Relaxed structures from a DFT study of Ge on Al's site at the inversion domain boundary of the type IDB* on (10-10) in AlN (P63mc)

They can include metastable forms and reference structures, such as a clean host or a free molecule. Learned potentials proposed many of the starting structures, and made any amorphous part.

A guest at one site (Al167GeN168, charge +1), relaxed in r2SCAN:
336
Lattice="9.3213 0 0 0 9.9579 0 0 0 37.7299" pbc="T T T"
N 3.107 3.044 0.869
N 6.214 3.044 0.871
N 9.32 3.044 0.869
Al -0.001 4.944 0.856
Al 3.107 4.944 0.856
Al 6.214 4.945 0.857
N 0 8.022 0.868
N 3.107 8.022 0.868
N 6.214 8.022 0.869
Al -0.001 9.921 0.855
Al 3.107 9.921 0.855
Al 6.214 9.922 0.856
Al 1.553 2.452 1.744
Al 1.553 7.431 1.749
N 1.553 0.553 1.766
N 4.66 0.554 1.766
N 7.768 0.554 1.766
Al 4.661 2.453 1.75
Al 7.767 2.453 1.75
N 1.553 5.531 1.765
N 4.66 5.531 1.766
N 7.768 5.531 1.766
Al 4.66 7.431 1.751
Al 7.767 7.431 1.751
Al 1.553 4.946 3.547
Al 4.663 4.947 3.549
Al 7.765 4.947 3.549
Al 1.553 9.914 3.544
Al 4.664 9.918 3.545
Al 7.764 9.918 3.545
N 1.553 3.042 3.558
N 4.659 3.043 3.565
N 7.769 3.043 3.565
N 1.553 8.017 3.558
N 4.659 8.019 3.559
N 7.769 8.019 3.559
Al 0.001 2.439 4.412
Al 3.106 2.439 4.412
Al 6.214 2.444 4.438
Al 0 7.426 4.437
Al 3.107 7.426 4.437
Al 6.214 7.428 4.441
N 6.214 0.55 4.455
N 0.001 0.552 4.456
N 3.105 0.552 4.456
N 0 5.527 4.458
N 3.106 5.527 4.458
N 6.214 5.531 4.455
N 6.214 3.051 6.24
Al 6.214 4.945 6.248
N 0.003 8.024 6.247
N 3.103 8.024 6.247
N 6.214 8.026 6.246
Al 3.13 9.901 6.234
Al 6.214 9.913 6.248
Al 9.298 9.901 6.234
N 0.015 3.049 6.254
N 3.091 3.049 6.254
Al 0 4.972 6.252
Al 3.107 4.972 6.252
N 4.658 0.546 7.117
N 7.769 0.546 7.117
N 1.553 0.555 7.111
Ge 1.553 2.453 7.111
Al 4.681 2.457 7.124
Al 7.747 2.457 7.124
N 1.553 5.516 7.127
N 4.66 5.516 7.12
N 7.768 5.516 7.12
Al 1.553 7.434 7.115
Al 4.664 7.44 7.117
Al 7.764 7.44 7.117
Al 1.553 0.598 9.027
Al 4.663 0.634 9.006
Al 7.764 0.634 9.006
N 1.553 2.551 8.975
N 4.66 2.56 8.99
N 7.768 2.56 8.99
Al 1.553 5.636 9.013
Al 4.663 5.623 9.006
Al 7.765 5.623 9.006
N 4.661 7.541 8.991
N 7.767 7.541 8.991
N 1.553 7.555 8.989
N 3.11 0.053 9.867
N 6.214 0.054 9.866
N 9.318 0.053 9.867
Al 6.214 3.146 9.869
Al 3.129 3.155 9.872
Al 9.299 3.155 9.872
N 0.002 5.035 9.864
N 3.104 5.035 9.864
N 6.214 5.033 9.866
Al 3.113 8.117 9.869
Al 6.214 8.12 9.867
Al 9.315 8.117 9.869
N 0.005 2.549 11.646
N 3.102 2.549 11.647
Al 3.108 0.65 11.679
Al 6.214 0.652 11.674
Al 9.32 0.65 11.679
N 6.214 2.549 11.654
Al 0 5.634 11.677
Al 3.107 5.634 11.677
Al 6.214 5.632 11.674
N 0 7.529 11.657
N 3.107 7.529 11.657
N 6.214 7.529 11.657
N 1.553 0.06 12.553
N 4.661 0.06 12.553
N 7.767 0.06 12.553
Al 1.553 3.14 12.564
Al 4.661 3.137 12.563
Al 7.767 3.137 12.563
N 1.553 5.038 12.553
N 4.66 5.037 12.552
N 7.768 5.037 12.552
Al 1.553 8.116 12.565
Al 4.661 8.116 12.565
Al 7.766 8.116 12.565
N 1.553 2.547 14.345
N 4.659 2.547 14.344
N 7.769 2.547 14.344
N 1.553 7.527 14.347
N 4.66 7.526 14.347
N 7.768 7.526 14.347
Al 1.553 0.648 14.361
Al 4.661 0.648 14.361
Al 7.767 0.648 14.361
Al 1.553 5.628 14.361
Al 4.66 5.627 14.36
Al 7.768 5.627 14.36
N 0 0.057 15.244
N 3.107 0.058 15.244
N 6.214 0.057 15.244
N 0 5.036 15.244
N 3.107 5.036 15.244
N 6.214 5.036 15.243
Al 0 3.137 15.254
Al 3.107 3.137 15.254
Al 6.214 3.136 15.253
Al 0 8.115 15.255
Al 3.107 8.115 15.255
Al 6.214 8.115 15.255
Al 0 0.647 17.048
Al 3.107 0.647 17.048
Al 6.214 0.647 17.048
N 0 2.546 17.038
N 3.107 2.546 17.038
N 6.214 2.546 17.037
Al 0 5.626 17.048
Al 3.107 5.626 17.048
Al 6.214 5.625 17.048
N 0 7.525 17.039
N 3.107 7.525 17.038
N 6.214 7.525 17.038
N 1.553 0.057 17.935
N 4.66 0.057 17.935
N 7.768 0.057 17.935
Al 1.553 3.136 17.943
Al 4.661 3.136 17.943
Al 7.767 3.136 17.943
N 1.553 5.036 17.935
N 4.661 5.036 17.935
N 7.767 5.036 17.935
Al 1.553 8.115 17.944
Al 4.66 8.115 17.944
Al 7.768 8.115 17.944
Al 1.553 0.646 19.737
Al 4.66 0.646 19.737
Al 7.768 0.646 19.737
N 1.553 2.546 19.729
N 4.66 2.546 19.729
N 7.767 2.546 19.729
Al 1.553 5.625 19.737
Al 4.66 5.625 19.737
Al 7.768 5.625 19.737
N 1.553 7.525 19.73
N 4.66 7.525 19.73
N 7.768 7.525 19.73
N 0 0.057 20.626
N 3.107 0.057 20.626
N 6.214 0.057 20.626
Al 0 3.137 20.631
Al 3.107 3.137 20.631
Al 6.214 3.137 20.631
N 0 5.036 20.626
N 3.107 5.036 20.626
N 6.214 5.036 20.626
Al 0 8.116 20.631
Al 3.107 8.116 20.631
Al 6.214 8.116 20.631
Al 0 0.647 22.426
Al 3.107 0.647 22.426
Al 6.214 0.647 22.426
N 0 2.548 22.421
N 3.107 2.548 22.421
N 6.214 2.548 22.421
Al 0 5.626 22.426
Al 3.107 5.626 22.426
Al 6.214 5.626 22.426
N 0 7.527 22.421
N 3.107 7.527 22.421
N 6.214 7.527 22.421
N 1.553 0.059 23.318
N 4.66 0.059 23.318
N 7.768 0.059 23.318
Al 1.553 3.141 23.315
Al 4.66 3.141 23.315
Al 7.768 3.141 23.315
N 1.553 5.038 23.318
N 4.66 5.038 23.318
N 7.768 5.038 23.318
Al 1.553 8.12 23.315
Al 4.66 8.12 23.315
Al 7.768 8.12 23.315
Al 1.553 0.653 25.12
Al 4.66 0.653 25.12
Al 7.768 0.653 25.12
N 1.553 2.543 25.109
N 4.66 2.543 25.109
N 7.768 2.543 25.109
Al 1.553 5.632 25.12
Al 4.66 5.632 25.12
Al 7.768 5.632 25.12
N 1.553 7.522 25.109
N 4.66 7.522 25.109
N 7.768 7.522 25.109
N 0 0.071 25.983
N 3.107 0.071 25.983
N 6.214 0.071 25.983
Al 0 3.129 25.978
Al 3.107 3.129 25.978
Al 6.214 3.129 25.978
N 0 5.05 25.983
N 3.107 5.05 25.983
N 6.214 5.05 25.983
Al 0 8.108 25.978
Al 3.107 8.108 25.978
Al 6.214 8.108 25.978
N 0 3.033 27.859
N 3.107 3.033 27.859
N 6.214 3.033 27.859
Al 0 4.954 27.862
Al 3.107 4.954 27.862
Al 6.214 4.954 27.862
N 0 8.012 27.859
N 3.107 8.012 27.859
N 6.214 8.012 27.859
Al 0 9.933 27.862
Al 3.107 9.933 27.862
Al 6.214 9.933 27.862
N 1.553 0.561 28.733
N 4.66 0.561 28.733
N 7.767 0.561 28.733
Al 1.553 2.451 28.72
Al 4.66 2.451 28.72
Al 7.767 2.451 28.72
N 1.553 5.54 28.733
N 4.66 5.54 28.733
N 7.767 5.54 28.733
Al 1.553 7.43 28.72
Al 4.66 7.43 28.72
Al 7.767 7.43 28.72
N 1.553 3.044 30.525
N 4.66 3.044 30.525
N 7.767 3.044 30.525
Al 1.553 4.941 30.525
Al 4.66 4.941 30.525
Al 7.767 4.941 30.525
N 1.553 8.023 30.525
N 4.66 8.023 30.525
N 7.767 8.023 30.525
Al 1.553 9.92 30.525
Al 4.66 9.92 30.525
Al 7.767 9.92 30.525
N 0 0.555 31.421
N 3.107 0.555 31.421
N 6.214 0.555 31.421
Al 0 2.456 31.414
Al 3.107 2.456 31.414
Al 6.214 2.456 31.414
N 0 5.534 31.421
N 3.107 5.534 31.421
N 6.214 5.534 31.421
Al 0 7.435 31.414
Al 3.107 7.435 31.414
Al 6.214 7.435 31.414
N 0 3.045 33.216
N 3.107 3.045 33.216
N 6.214 3.045 33.216
Al 0 4.945 33.209
Al 3.107 4.945 33.209
Al 6.214 4.945 33.209
N 0 8.024 33.216
N 3.107 8.024 33.216
N 6.214 8.024 33.216
Al 0 9.924 33.209
Al 3.107 9.924 33.209
Al 6.214 9.924 33.209
N 1.553 0.556 34.113
N 4.66 0.556 34.113
N 7.767 0.556 34.113
Al 1.553 2.456 34.103
Al 4.661 2.456 34.104
Al 7.767 2.456 34.104
N 1.553 5.535 34.112
N 4.66 5.535 34.113
N 7.767 5.535 34.113
Al 1.553 7.435 34.103
Al 4.66 7.435 34.103
Al 7.767 7.435 34.103
N 1.553 3.045 35.908
N 4.661 3.045 35.908
N 7.767 3.045 35.908
Al 1.553 4.945 35.897
Al 4.66 4.945 35.897
Al 7.767 4.945 35.897
N 1.553 8.024 35.907
N 4.661 8.024 35.907
N 7.767 8.024 35.907
Al 1.553 9.923 35.897
Al 4.661 9.923 35.897
Al 7.767 9.923 35.897
N 0 0.555 36.804
N 3.107 0.555 36.804
N 6.214 0.555 36.804
Al -0.001 2.455 36.791
Al 3.107 2.455 36.791
Al 6.214 2.455 36.793
N 0 5.534 36.804
N 3.107 5.534 36.804
N 6.214 5.534 36.804
Al 0 7.434 36.792
Al 3.107 7.434 36.792
Al 6.214 7.434 36.792

A guest at one site (Al167GeN168, charge +1), relaxed in r2SCAN:
336
Lattice="9.3213 0 0 0 9.9579 0 0 0 37.7299" pbc="T T T"
N 0 3.041 0.868
N 3.106 3.041 0.868
N 6.214 3.041 0.868
Al 0 4.941 0.855
Al 3.108 4.941 0.855
Al 6.213 4.941 0.855
N 0 8.02 0.868
N 3.106 8.022 0.869
N 6.214 8.022 0.869
Al 0 9.918 0.853
Al 3.107 9.921 0.854
Al 6.213 9.921 0.854
Al 1.553 2.454 1.749
Al 7.768 2.454 1.749
Al 1.554 7.427 1.746
Al 7.766 7.427 1.746
N 1.549 0.552 1.77
N 4.66 0.552 1.765
N 7.772 0.552 1.77
Al 4.66 2.452 1.751
N 1.553 5.529 1.766
N 4.66 5.53 1.764
N 7.768 5.529 1.766
Al 4.66 7.429 1.751
Al 1.558 4.94 3.548
Al 4.66 4.94 3.548
Al 7.763 4.94 3.548
Al 1.576 9.911 3.538
Al 4.66 9.919 3.545
Al 7.744 9.911 3.539
N 1.552 3.037 3.559
N 4.66 3.038 3.558
N 7.769 3.037 3.559
N 1.552 8.019 3.56
N 4.66 8.02 3.558
N 7.768 8.019 3.56
Al 0 2.48 4.443
Al 3.109 2.451 4.443
Al 6.212 2.451 4.442
Al 0 7.41 4.414
Al 3.11 7.42 4.44
Al 6.21 7.42 4.44
N 0 0.548 4.473
N 3.106 0.55 4.456
N 6.214 0.55 4.456
N 0 5.526 4.458
N 3.107 5.526 4.454
N 6.214 5.526 4.454
N 0 3.045 6.246
N 3.106 3.044 6.245
N 6.215 3.044 6.245
Al 3.111 4.938 6.25
Al 6.21 4.938 6.25
N 0 8.037 6.245
N 3.105 8.028 6.243
N 6.216 8.028 6.243
Ge 0 9.911 6.25
Al 3.127 9.91 6.24
Al 6.194 9.91 6.24
Al 0 4.936 6.252
N 1.536 0.542 7.106
N 4.66 0.546 7.121
N 7.784 0.542 7.106
Al 1.555 2.5 7.122
Al 4.66 2.471 7.121
Al 7.765 2.5 7.122
N 1.551 5.518 7.117
N 4.66 5.52 7.117
N 7.77 5.518 7.117
Al 1.577 7.424 7.126
Al 4.66 7.437 7.118
Al 7.744 7.424 7.126
Al 1.55 0.647 9.029
Al 4.66 0.644 9.01
Al 7.77 0.647 9.029
N 1.555 2.556 8.988
N 4.66 2.562 8.993
N 7.766 2.556 8.988
Al 1.553 5.618 9.011
Al 4.66 5.619 9.006
Al 7.768 5.618 9.011
N 1.553 7.542 8.989
N 4.66 7.541 8.99
N 7.768 7.542 8.989
N 0 0.052 9.864
N 3.105 0.055 9.86
N 6.216 0.055 9.86
Al 0 3.144 9.87
Al 3.11 3.146 9.87
Al 6.21 3.146 9.87
N 0 5.031 9.866
N 3.106 5.033 9.865
N 6.215 5.033 9.865
Al 0 8.117 9.869
Al 3.109 8.12 9.867
Al 6.212 8.12 9.867
Al 0 0.652 11.681
Al 3.107 0.653 11.676
Al 6.213 0.653 11.676
N 0 2.548 11.654
N 3.106 2.549 11.655
N 6.214 2.549 11.655
Al 0 5.631 11.677
Al 3.107 5.632 11.675
Al 6.214 5.632 11.675
N 0 7.528 11.655
N 3.106 7.529 11.655
N 6.214 7.529 11.655
N 1.554 0.058 12.552
N 4.66 0.058 12.551
N 7.767 0.058 12.552
Al 1.554 3.137 12.564
Al 4.66 3.137 12.564
Al 7.767 3.137 12.564
N 1.553 5.038 12.553
N 4.66 5.038 12.552
N 7.767 5.038 12.553
Al 1.554 8.115 12.564
Al 4.66 8.115 12.563
Al 7.767 8.115 12.564
N 1.553 2.547 14.347
N 4.66 2.547 14.346
N 7.768 2.547 14.347
N 1.553 7.526 14.347
N 4.66 7.526 14.347
N 7.767 7.526 14.347
Al 1.553 0.648 14.36
Al 4.66 0.648 14.359
Al 7.767 0.648 14.36
Al 1.553 5.627 14.36
Al 4.66 5.627 14.359
Al 7.767 5.627 14.36
N 0 0.057 15.243
N 3.107 0.057 15.243
N 6.214 0.057 15.243
N 0 5.036 15.244
N 3.107 5.036 15.244
N 6.214 5.036 15.244
Al 0 3.136 15.254
Al 3.107 3.136 15.254
Al 6.214 3.136 15.254
Al 0 8.115 15.254
Al 3.107 8.115 15.254
Al 6.214 8.115 15.254
Al 0 0.646 17.047
Al 3.107 0.646 17.047
Al 6.214 0.646 17.047
N 0 2.546 17.038
N 3.107 2.546 17.038
N 6.214 2.546 17.038
Al 0 5.625 17.048
Al 3.107 5.625 17.047
Al 6.214 5.625 17.047
N 0 7.525 17.038
N 3.107 7.525 17.038
N 6.214 7.525 17.038
N 1.553 0.057 17.935
N 4.66 0.057 17.935
N 7.767 0.057 17.935
Al 1.553 3.136 17.943
Al 4.66 3.136 17.943
Al 7.767 3.136 17.943
N 1.553 5.036 17.935
N 4.66 5.035 17.935
N 7.767 5.035 17.935
Al 1.553 8.115 17.943
Al 4.66 8.115 17.943
Al 7.767 8.115 17.943
Al 1.553 0.646 19.736
Al 4.66 0.646 19.736
Al 7.767 0.646 19.736
N 1.553 2.546 19.73
N 4.66 2.546 19.73
N 7.767 2.546 19.73
Al 1.553 5.625 19.736
Al 4.66 5.625 19.736
Al 7.767 5.625 19.736
N 1.553 7.525 19.73
N 4.66 7.525 19.73
N 7.767 7.525 19.73
N 0 0.057 20.626
N 3.107 0.057 20.626
N 6.214 0.057 20.626
Al 0 3.137 20.63
Al 3.107 3.137 20.63
Al 6.214 3.137 20.63
N 0 5.036 20.626
N 3.107 5.036 20.626
N 6.214 5.036 20.626
Al 0 8.116 20.63
Al 3.107 8.116 20.63
Al 6.214 8.116 20.63
Al 0 0.647 22.425
Al 3.107 0.647 22.425
Al 6.214 0.647 22.425
N 0 2.548 22.421
N 3.107 2.548 22.421
N 6.214 2.548 22.421
Al 0 5.626 22.425
Al 3.107 5.626 22.425
Al 6.214 5.626 22.425
N 0 7.527 22.421
N 3.107 7.527 22.421
N 6.214 7.527 22.421
N 1.553 0.059 23.317
N 4.66 0.059 23.317
N 7.767 0.059 23.317
Al 1.553 3.141 23.314
Al 4.66 3.141 23.314
Al 7.767 3.141 23.314
N 1.553 5.038 23.318
N 4.66 5.038 23.318
N 7.767 5.038 23.318
Al 1.553 8.12 23.314
Al 4.66 8.12 23.314
Al 7.767 8.12 23.314
Al 1.553 0.653 25.119
Al 4.66 0.653 25.119
Al 7.767 0.653 25.119
N 1.553 2.543 25.109
N 4.66 2.543 25.109
N 7.767 2.543 25.109
Al 1.553 5.632 25.119
Al 4.66 5.632 25.119
Al 7.767 5.632 25.119
N 1.553 7.522 25.109
N 4.66 7.522 25.109
N 7.767 7.522 25.109
N 0 0.071 25.983
N 3.107 0.071 25.983
N 6.214 0.071 25.983
Al 0 3.13 25.977
Al 3.107 3.13 25.977
Al 6.214 3.13 25.977
N 0 5.05 25.983
N 3.107 5.05 25.983
N 6.214 5.05 25.983
Al 0 8.109 25.977
Al 3.107 8.109 25.977
Al 6.214 8.109 25.977
N 0 3.034 27.859
N 3.107 3.034 27.859
N 6.214 3.034 27.859
Al 0 4.954 27.861
Al 3.107 4.954 27.861
Al 6.214 4.954 27.861
N 0 8.013 27.859
N 3.107 8.013 27.859
N 6.214 8.013 27.859
Al 0 9.933 27.861
Al 3.107 9.933 27.861
Al 6.214 9.933 27.861
N 1.553 0.561 28.732
N 4.66 0.561 28.733
N 7.767 0.561 28.733
Al 1.553 2.451 28.719
Al 4.66 2.451 28.719
Al 7.767 2.451 28.719
N 1.553 5.54 28.732
N 4.66 5.54 28.732
N 7.767 5.54 28.732
Al 1.553 7.43 28.719
Al 4.66 7.43 28.719
Al 7.767 7.43 28.719
N 1.553 3.044 30.524
N 4.66 3.044 30.524
N 7.767 3.044 30.524
Al 1.553 4.941 30.524
Al 4.66 4.941 30.524
Al 7.767 4.941 30.524
N 1.553 8.023 30.524
N 4.66 8.023 30.524
N 7.767 8.023 30.524
Al 1.553 9.92 30.524
Al 4.66 9.92 30.524
Al 7.767 9.92 30.524
N 0 0.555 31.421
N 3.107 0.555 31.421
N 6.214 0.555 31.421
Al 0 2.456 31.412
Al 3.107 2.456 31.412
Al 6.214 2.456 31.412
N 0 5.534 31.421
N 3.107 5.534 31.421
N 6.214 5.534 31.421
Al 0 7.435 31.412
Al 3.107 7.435 31.413
Al 6.214 7.435 31.413
N 0 3.045 33.215
N 3.107 3.045 33.216
N 6.214 3.045 33.216
Al 0 4.944 33.207
Al 3.107 4.944 33.208
Al 6.214 4.944 33.208
N 0 8.024 33.216
N 3.107 8.024 33.216
N 6.214 8.024 33.216
Al 0 9.923 33.207
Al 3.107 9.923 33.208
Al 6.214 9.923 33.208
N 1.553 0.555 34.112
N 4.66 0.555 34.113
N 7.767 0.555 34.112
Al 1.553 2.455 34.102
Al 4.66 2.455 34.102
Al 7.767 2.455 34.102
N 1.553 5.534 34.112
N 4.66 5.534 34.112
N 7.767 5.534 34.112
Al 1.553 7.434 34.102
Al 4.66 7.434 34.102
Al 7.767 7.434 34.102
N 1.553 3.044 35.907
N 4.66 3.044 35.907
N 7.767 3.044 35.907
Al 1.553 4.943 35.895
Al 4.66 4.944 35.896
Al 7.767 4.943 35.895
N 1.553 8.023 35.907
N 4.66 8.023 35.907
N 7.767 8.023 35.907
Al 1.553 9.922 35.895
Al 4.66 9.923 35.896
Al 7.768 9.922 35.895
N 0 0.554 36.805
N 3.106 0.554 36.805
N 6.215 0.554 36.805
Al 0 2.454 36.79
Al 3.107 2.454 36.791
Al 6.214 2.454 36.791
N 0 5.532 36.804
N 3.107 5.533 36.804
N 6.214 5.533 36.804
Al 0 7.432 36.79
Al 3.107 7.432 36.791
Al 6.214 7.432 36.791

A guest at one site (Al167GeN168, charge +1), relaxed in r2SCAN:
336
Lattice="9.3213 0 0 0 9.9579 0 0 0 37.7299" pbc="T T T"
N -0.001 3.038 0.868
N 3.105 3.039 0.875
N 6.215 3.039 0.875
Al -0.001 4.941 0.854
Al 3.109 4.942 0.856
Al 6.211 4.942 0.856
N -0.001 8.014 0.867
N 3.105 8.016 0.868
N 6.214 8.016 0.868
Al -0.001 9.91 0.852
Al 3.11 9.913 0.853
Al 6.21 9.913 0.853
Al 1.551 2.437 1.727
Al 7.768 2.437 1.727
Al 1.553 7.426 1.75
Al 7.767 7.426 1.75
N 1.551 0.547 1.766
N 4.66 0.546 1.765
N 7.768 0.547 1.766
Al 4.66 2.443 1.752
N 1.552 5.523 1.765
N 4.66 5.526 1.764
N 7.767 5.523 1.765
Al 4.66 7.426 1.754
Al 1.577 9.901 3.54
Al 7.742 9.901 3.54
N 1.536 3.035 3.565
N 4.66 3.039 3.554
N 7.783 3.035 3.565
Al 4.66 4.945 3.551
Al 1.554 4.971 3.553
Al 7.765 4.971 3.553
N 1.549 8.014 3.558
N 4.66 8.014 3.557
N 7.77 8.014 3.558
Al 4.66 9.912 3.551
Ge -0.001 2.436 4.446
Al -0.001 7.422 4.449
N 3.105 0.549 4.453
N 6.215 0.549 4.453
N -0.001 0.558 4.453
Al 3.127 2.437 4.461
Al 6.193 2.437 4.461
N -0.001 5.524 4.453
N 3.105 5.523 4.452
N 6.214 5.523 4.452
Al 3.11 7.424 4.451
Al 6.21 7.424 4.451
N 3.106 3.048 6.238
N 6.213 3.048 6.238
N 9.32 3.044 6.219
N -0.001 8.024 6.239
N 3.106 8.023 6.242
N 6.214 8.023 6.242
Al 3.109 4.94 6.26
Al 6.211 4.94 6.26
Al -0.001 4.967 6.258
Al -0.001 9.901 6.289
Al 3.109 9.91 6.261
Al 6.21 9.91 6.261
N 1.553 0.547 7.113
N 4.66 0.545 7.115
N 7.767 0.547 7.113
Al 1.575 2.457 7.128
Al 4.66 2.464 7.124
Al 7.744 2.457 7.128
N 1.551 5.514 7.118
N 4.66 5.52 7.118
N 7.768 5.514 7.118
Al 1.557 7.439 7.122
Al 4.66 7.44 7.122
Al 7.763 7.439 7.122
Al 1.552 0.641 9.012
Al 4.66 0.642 9.009
Al 7.767 0.641 9.012
N 1.549 2.566 8.986
N 4.66 2.564 8.99
N 7.77 2.566 8.986
Al 1.553 5.622 9.013
Al 4.66 5.622 9.01
Al 7.767 5.622 9.013
N 1.552 7.542 8.989
N 4.66 7.543 8.991
N 7.767 7.542 8.989
N -0.001 0.056 9.864
N 3.106 0.057 9.864
N 6.214 0.057 9.864
Al -0.001 3.148 9.872
Al 3.107 3.148 9.868
Al 6.212 3.148 9.868
N -0.001 5.036 9.867
N 3.106 5.036 9.866
N 6.214 5.036 9.866
Al -0.001 8.123 9.868
Al 3.107 8.124 9.867
Al 6.213 8.124 9.867
Al -0.001 0.654 11.675
Al 3.106 0.654 11.674
Al 6.213 0.654 11.674
N -0.001 2.551 11.656
N 3.105 2.552 11.654
N 6.214 2.552 11.655
Al -0.001 5.635 11.676
Al 3.106 5.634 11.675
Al 6.213 5.634 11.675
N -0.001 7.531 11.656
N 3.106 7.531 11.656
N 6.214 7.531 11.656
N 1.553 0.061 12.553
N 4.66 0.061 12.553
N 7.767 0.061 12.553
Al 1.553 3.14 12.563
Al 4.66 3.139 12.562
Al 7.767 3.139 12.563
N 1.553 5.04 12.554
N 4.66 5.04 12.553
N 7.767 5.04 12.554
Al 1.553 8.118 12.563
Al 4.66 8.118 12.562
Al 7.767 8.118 12.563
N 1.553 2.55 14.347
N 4.66 2.55 14.347
N 7.767 2.55 14.347
N 1.553 7.529 14.348
N 4.66 7.529 14.347
N 7.767 7.529 14.348
Al 1.553 0.65 14.358
Al 4.66 0.65 14.358
Al 7.767 0.65 14.358
Al 1.553 5.629 14.359
Al 4.66 5.629 14.358
Al 7.767 5.629 14.359
N -0.001 0.06 15.244
N 3.106 0.06 15.244
N 6.213 0.06 15.244
N -0.001 5.039 15.245
N 3.106 5.039 15.245
N 6.213 5.039 15.245
Al -0.001 3.139 15.253
Al 3.106 3.139 15.253
Al 6.213 3.139 15.253
Al -0.001 8.118 15.253
Al 3.106 8.118 15.253
Al 6.213 8.118 15.253
Al -0.001 0.649 17.046
Al 3.106 0.649 17.046
Al 6.213 0.649 17.046
N -0.001 2.549 17.039
N 3.106 2.549 17.039
N 6.213 2.549 17.039
Al -0.001 5.628 17.046
Al 3.106 5.628 17.046
Al 6.213 5.628 17.046
N -0.001 7.528 17.039
N 3.106 7.528 17.039
N 6.213 7.528 17.039
N 1.553 0.059 17.936
N 4.66 0.059 17.936
N 7.767 0.059 17.936
Al 1.553 3.138 17.941
Al 4.66 3.138 17.941
Al 7.767 3.138 17.941
N 1.553 5.038 17.936
N 4.66 5.038 17.936
N 7.767 5.038 17.936
Al 1.553 8.117 17.941
Al 4.66 8.117 17.941
Al 7.767 8.117 17.941
Al 1.553 0.649 19.734
Al 4.66 0.649 19.734
Al 7.767 0.649 19.734
N 1.553 2.549 19.73
N 4.66 2.549 19.73
N 7.767 2.549 19.73
Al 1.553 5.628 19.734
Al 4.66 5.628 19.734
Al 7.767 5.628 19.734
N 1.553 7.528 19.73
N 4.66 7.528 19.73
N 7.767 7.528 19.73
N -0.001 0.06 20.627
N 3.106 0.06 20.627
N 6.213 0.06 20.627
Al -0.001 3.139 20.629
Al 3.106 3.139 20.629
Al 6.213 3.139 20.629
N -0.001 5.039 20.627
N 3.106 5.039 20.627
N 6.213 5.039 20.627
Al -0.001 8.118 20.629
Al 3.106 8.118 20.629
Al 6.213 8.118 20.629
Al -0.001 0.649 22.424
Al 3.106 0.649 22.424
Al 6.213 0.649 22.424
N -0.001 2.55 22.421
N 3.106 2.55 22.421
N 6.213 2.55 22.421
Al -0.001 5.628 22.424
Al 3.106 5.628 22.424
Al 6.213 5.628 22.424
N -0.001 7.529 22.421
N 3.106 7.529 22.421
N 6.213 7.529 22.421
N 1.553 0.062 23.318
N 4.66 0.062 23.318
N 7.767 0.062 23.318
Al 1.553 3.144 23.313
Al 4.66 3.144 23.313
Al 7.767 3.144 23.313
N 1.553 5.041 23.318
N 4.66 5.041 23.318
N 7.767 5.041 23.318
Al 1.553 8.123 23.313
Al 4.66 8.123 23.313
Al 7.767 8.123 23.313
Al 1.553 0.656 25.117
Al 4.66 0.656 25.117
Al 7.767 0.656 25.117
N 1.553 2.546 25.11
N 4.66 2.546 25.11
N 7.767 2.546 25.11
Al 1.553 5.635 25.117
Al 4.66 5.635 25.117
Al 7.767 5.635 25.117
N 1.553 7.525 25.11
N 4.66 7.525 25.11
N 7.767 7.525 25.11
N -0.001 0.074 25.983
N 3.106 0.074 25.983
N 6.213 0.074 25.983
Al -0.001 3.132 25.975
Al 3.106 3.132 25.975
Al 6.213 3.132 25.975
N -0.001 5.053 25.983
N 3.106 5.053 25.983
N 6.213 5.053 25.983
Al -0.001 8.111 25.975
Al 3.106 8.111 25.975
Al 6.213 8.111 25.975
N -0.001 3.036 27.86
N 3.106 3.036 27.86
N 6.213 3.036 27.86
Al -0.001 4.956 27.86
Al 3.106 4.956 27.86
Al 6.213 4.956 27.86
N -0.001 8.015 27.86
N 3.106 8.015 27.859
N 6.213 8.015 27.859
Al -0.001 9.935 27.86
Al 3.106 9.935 27.86
Al 6.213 9.935 27.86
N 1.553 0.563 28.733
N 4.66 0.563 28.733
N 7.767 0.563 28.733
Al 1.553 2.452 28.718
Al 4.66 2.452 28.718
Al 7.767 2.452 28.718
N 1.553 5.541 28.733
N 4.66 5.541 28.733
N 7.767 5.541 28.733
Al 1.553 7.431 28.717
Al 4.66 7.431 28.717
Al 7.767 7.431 28.717
N 1.553 3.044 30.525
N 4.66 3.045 30.525
N 7.767 3.044 30.525
Al 1.553 4.942 30.522
Al 4.66 4.942 30.522
Al 7.767 4.942 30.522
N 1.553 8.023 30.525
N 4.66 8.023 30.525
N 7.767 8.023 30.525
Al 1.553 9.921 30.522
Al 4.66 9.921 30.522
Al 7.767 9.921 30.522
N -0.001 0.555 31.422
N 3.106 0.555 31.422
N 6.213 0.555 31.422
Al -0.001 2.456 31.411
Al 3.106 2.456 31.411
Al 6.213 2.456 31.411
N -0.001 5.534 31.421
N 3.106 5.534 31.422
N 6.213 5.534 31.422
Al -0.001 7.435 31.411
Al 3.106 7.435 31.411
Al 6.213 7.435 31.411
N -0.001 3.043 33.217
N 3.107 3.043 33.217
N 6.213 3.043 33.217
Al -0.001 4.943 33.206
Al 3.106 4.943 33.206
Al 6.213 4.943 33.206
N -0.001 8.022 33.216
N 3.106 8.022 33.216
N 6.213 8.022 33.216
Al -0.001 9.921 33.206
Al 3.106 9.922 33.206
Al 6.213 9.922 33.206
N 1.553 0.553 34.113
N 4.66 0.554 34.114
N 7.767 0.553 34.113
Al 1.553 2.453 34.1
Al 4.66 2.453 34.102
Al 7.766 2.453 34.1
N 1.553 5.532 34.113
N 4.66 5.532 34.113
N 7.767 5.532 34.113
Al 1.553 7.432 34.1
Al 4.66 7.432 34.101
Al 7.767 7.432 34.1
N 1.553 3.041 35.908
N 4.66 3.042 35.91
N 7.766 3.041 35.908
Al 1.553 4.941 35.894
Al 4.66 4.942 35.895
Al 7.766 4.941 35.894
N 1.553 8.019 35.907
N 4.66 8.02 35.908
N 7.767 8.019 35.907
Al 1.553 9.919 35.894
Al 4.66 9.919 35.895
Al 7.766 9.919 35.894
N -0.001 0.55 36.805
N 3.106 0.551 36.805
N 6.214 0.551 36.805
Al -0.001 2.449 36.784
Al 3.107 2.45 36.79
Al 6.213 2.45 36.79
N -0.001 5.528 36.804
N 3.106 5.529 36.804
N 6.214 5.529 36.804
Al -0.001 7.428 36.788
Al 3.106 7.428 36.79
Al 6.213 7.429 36.79
